Relaxed structures: P63/mmc Mg(10-10) on Pm-3n Nb3Sn(100)

5 cells of Mg(10-10) on 3 of Nb3Sn(100), with [0001] along [010]; the film is strained by +1.1% and +1.0% in the plane and −0.6% along its normal. The learned potential PET-MAD placed the film on the substrate, for up to three pairs of terminations. DFT then relaxed up to 6 Å on each side of the interface, with the rest of the substrate held and the rest of the film rigid, and the same atoms of each slab alone.

The interface (Mg50Nb45Sn15), relaxed in r2SCAN+rVV10:
110
Lattice="5.2912 0 0 0 15.8735 0 0 0 38.4" pbc="T T F"
Sn 2.641 2.638 6.675
Sn 2.641 7.93 6.675
Sn 2.641 13.221 6.675
Nb 1.244 5.28 6.974
Nb 4.038 5.284 6.983
Nb 1.244 10.572 6.974
Nb 4.038 10.575 6.983
Nb 1.244 15.863 6.974
Nb 4.038 15.866 6.983
Nb 5.286 2.642 8.003
Nb 5.286 7.933 8.003
Nb 5.286 13.224 8.003
Nb 2.644 1.316 9.374
Nb 2.643 3.972 9.369
Nb 2.644 6.607 9.374
Nb 2.643 9.263 9.369
Nb 2.644 11.899 9.374
Nb 2.643 14.554 9.369
Sn 0 5.288 9.518
Sn 0 10.58 9.518
Sn 0 15.871 9.518
Nb 5.288 2.642 10.725
Nb 5.288 7.934 10.725
Nb 5.288 13.225 10.725
Nb 1.323 0 12.06
Nb 3.968 0 12.06
Sn 2.646 2.646 12.06
Nb 1.323 5.291 12.06
Nb 3.968 5.291 12.06
Sn 2.646 7.937 12.06
Nb 1.323 10.582 12.06
Nb 3.968 10.582 12.06
Sn 2.646 13.228 12.06
Nb 0 2.646 13.377
Nb 0 7.936 13.374
Nb 0 13.241 13.354
Nb 2.646 11.9 14.645
Nb 2.645 14.563 14.65
Sn 0 0.034 14.727
Nb 2.646 1.342 14.692
Nb 2.645 3.963 14.721
Sn 0 5.292 14.688
Nb 2.646 6.628 14.721
Nb 2.645 9.246 14.693
Sn 0 10.554 14.695
Nb 0 13.221 15.966
Nb 5.29 2.708 16.104
Nb 5.29 7.877 16.103
Sn 2.647 13.229 17.234
Sn 2.644 2.612 17.34
Sn 2.644 7.982 17.339
Nb 1.276 5.297 17.359
Nb 4.013 5.296 17.358
Nb 1.252 10.643 17.351
Nb 4.039 10.642 17.352
Nb 1.255 15.815 17.408
Nb 4.036 15.816 17.408
Nb 0.001 13.261 18.418
Nb 5.289 2.436 18.647
Nb 5.29 8.28 18.657
Mg 2.644 0.966 19.994
Mg 2.643 3.861 19.988
Mg 2.643 6.835 19.99
Mg 2.643 9.751 19.964
Mg 2.647 13.405 20.073
Mg 5.289 5.355 20.224
Mg 5.288 11.181 20.477
Mg 5.29 15.386 20.453
Mg 5.286 2.465 21.408
Mg 5.285 8.232 21.413
Mg 2.637 11.678 22.727
Mg 2.636 5.393 22.783
Mg 2.637 14.989 22.769
Mg 2.638 2.248 22.941
Mg 2.638 8.542 22.937
Mg 5.282 13.323 23.368
Mg 5.283 0.593 23.769
Mg 5.283 10.183 23.755
Mg 5.282 3.866 23.911
Mg 5.282 6.92 23.941
Mg 2.637 0.632 25.623
Mg 2.637 3.807 25.623
Mg 2.637 6.982 25.623
Mg 2.637 10.156 25.623
Mg 2.637 13.331 25.623
Mg 5.282 2.22 26.525
Mg 5.282 5.394 26.525
Mg 5.282 8.569 26.525
Mg 5.282 11.744 26.525
Mg 5.282 14.918 26.525
Mg 2.641 2.22 28.38
Mg 2.641 5.395 28.38
Mg 2.641 8.569 28.38
Mg 2.641 11.744 28.38
Mg 2.641 14.919 28.38
Mg 5.286 0.632 29.202
Mg 5.286 3.806 29.202
Mg 5.286 6.981 29.202
Mg 5.286 10.156 29.202
Mg 5.286 13.331 29.202
Mg 2.642 0.63 31.146
Mg 2.642 3.804 31.146
Mg 2.642 6.979 31.146
Mg 2.642 10.154 31.146
Mg 2.642 13.328 31.146
Mg 5.289 2.218 31.866
Mg 5.289 5.392 31.866
Mg 5.289 8.567 31.866
Mg 5.289 11.742 31.866
Mg 5.289 14.917 31.866

The strained slab of P63/mmc Mg(10-10) alone (Mg50), relaxed in r2SCAN+rVV10:
50
Lattice="5.2912 0 0 0 15.8735 0 0 0 25.6" pbc="T T F"
Mg 2.642 0.65 7.012
Mg 2.643 3.826 7.012
Mg 2.643 7.003 7.012
Mg 2.643 10.177 7.011
Mg 2.643 13.351 7.012
Mg 5.287 2.237 7.724
Mg 5.287 5.413 7.723
Mg 5.287 8.59 7.725
Mg 5.287 11.765 7.724
Mg 5.287 14.936 7.724
Mg 2.634 2.24 9.675
Mg 2.634 5.415 9.676
Mg 2.633 8.591 9.675
Mg 2.634 11.766 9.675
Mg 2.634 14.939 9.676
Mg 5.278 0.654 10.489
Mg 5.277 3.827 10.485
Mg 5.277 7.004 10.485
Mg 5.277 10.177 10.489
Mg 5.277 13.353 10.489
Mg 2.627 0.652 12.346
Mg 2.627 3.827 12.346
Mg 2.627 7.002 12.346
Mg 2.627 10.177 12.346
Mg 2.627 13.351 12.346
Mg 5.273 2.24 13.248
Mg 5.273 5.415 13.248
Mg 5.273 8.589 13.248
Mg 5.273 11.764 13.248
Mg 5.273 14.939 13.248
Mg 2.631 2.24 15.103
Mg 2.631 5.415 15.103
Mg 2.631 8.589 15.103
Mg 2.631 11.764 15.103
Mg 2.631 14.939 15.103
Mg 5.276 0.652 15.925
Mg 5.276 3.827 15.925
Mg 5.276 7.001 15.925
Mg 5.276 10.176 15.925
Mg 5.276 13.351 15.925
Mg 2.633 0.65 17.869
Mg 2.633 3.825 17.869
Mg 2.633 6.999 17.869
Mg 2.633 10.174 17.869
Mg 2.633 13.349 17.869
Mg 5.279 2.238 18.589
Mg 5.279 5.413 18.589
Mg 5.279 8.587 18.589
Mg 5.279 11.762 18.589
Mg 5.279 14.937 18.589

The interface (Mg50Nb45Sn15), relaxed in r2SCAN+rVV10:
110
Lattice="5.2912 0 0 0 15.8735 0 0 0 38.4" pbc="T T F"
Nb 5.271 2.636 6.517
Nb 5.271 7.927 6.517
Nb 5.271 13.218 6.517
Sn 5.289 5.283 7.503
Sn 5.289 10.574 7.503
Sn 5.289 15.865 7.503
Nb 2.642 1.393 7.787
Nb 2.644 3.886 7.775
Nb 2.642 6.684 7.787
Nb 2.644 9.177 7.775
Nb 2.642 11.975 7.787
Nb 2.644 14.468 7.775
Nb 0.001 2.639 8.954
Nb 0.001 7.93 8.954
Nb 0.001 13.221 8.954
Nb 1.323 5.288 10.279
Nb 3.969 5.29 10.278
Nb 1.323 10.58 10.279
Nb 3.969 10.581 10.278
Nb 1.323 15.871 10.279
Nb 3.969 15.872 10.278
Sn 2.648 2.644 10.395
Sn 2.648 7.935 10.395
Sn 2.648 13.226 10.395
Nb 0 2.646 11.647
Nb 0 7.937 11.647
Nb 0 13.228 11.647
Sn 0 0 12.97
Nb 2.646 1.323 12.97
Nb 2.646 3.968 12.97
Sn 0 5.291 12.97
Nb 2.646 6.614 12.97
Nb 2.646 9.259 12.97
Sn 0 10.582 12.97
Nb 2.646 11.905 12.97
Nb 2.646 14.551 12.97
Nb 5.291 2.642 14.309
Nb 5.268 7.939 14.287
Nb 0.001 13.234 14.315
Nb 1.346 0.002 15.569
Nb 3.992 0.004 15.615
Sn 2.647 2.65 15.609
Nb 1.3 5.29 15.61
Nb 3.947 5.301 15.569
Sn 2.616 7.94 15.575
Nb 1.304 10.591 15.608
Nb 3.95 10.578 15.574
Sn 2.65 13.23 15.616
Nb 0.003 2.666 17.025
Nb 5.249 7.942 16.975
Nb 0.008 13.227 17.04
Sn 0.102 0.018 18.133
Sn 5.183 5.328 18.147
Sn 5.2 10.556 18.146
Nb 2.758 1.368 18.225
Nb 2.571 3.973 18.245
Nb 2.557 6.64 18.166
Nb 2.573 9.245 18.166
Nb 2.761 14.53 18.232
Nb 2.589 11.92 18.259
Mg 0.368 2.123 20.029
Mg 0.369 13.836 20.047
Mg 0.493 7.978 20.052
Mg 0.851 4.96 20.716
Mg 0.839 11.015 20.713
Mg 2.996 0.042 21.005
Mg 3.104 3.108 21.138
Mg 3.333 6.426 21.087
Mg 3.341 9.585 21.081
Mg 3.099 12.858 21.141
Mg 0.335 0.057 22.864
Mg 0.333 3.184 23.039
Mg 0.331 12.799 23.042
Mg 0.366 6.482 23.11
Mg 0.365 9.504 23.112
Mg 2.962 4.808 23.848
Mg 2.973 1.609 23.891
Mg 2.991 7.997 23.91
Mg 2.961 11.181 23.853
Mg 2.973 14.375 23.891
Mg 0.319 1.644 25.752
Mg 0.319 4.819 25.752
Mg 0.319 7.993 25.752
Mg 0.319 11.168 25.752
Mg 0.319 14.343 25.752
Mg 2.965 0.057 26.654
Mg 2.965 3.231 26.654
Mg 2.965 6.406 26.654
Mg 2.965 9.581 26.654
Mg 2.965 12.755 26.654
Mg 0.323 0.057 28.509
Mg 0.323 3.232 28.509
Mg 0.323 6.406 28.509
Mg 0.323 9.581 28.509
Mg 0.323 12.756 28.509
Mg 2.968 1.643 29.33
Mg 2.968 4.818 29.33
Mg 2.968 7.993 29.33
Mg 2.968 11.168 29.33
Mg 2.968 14.342 29.33
Mg 0.325 1.641 31.275
Mg 0.325 4.816 31.275
Mg 0.325 7.991 31.275
Mg 0.325 11.165 31.275
Mg 0.325 14.34 31.275
Mg 2.971 0.055 31.994
Mg 2.971 3.229 31.994
Mg 2.971 6.404 31.994
Mg 2.971 9.579 31.994
Mg 2.971 12.754 31.994
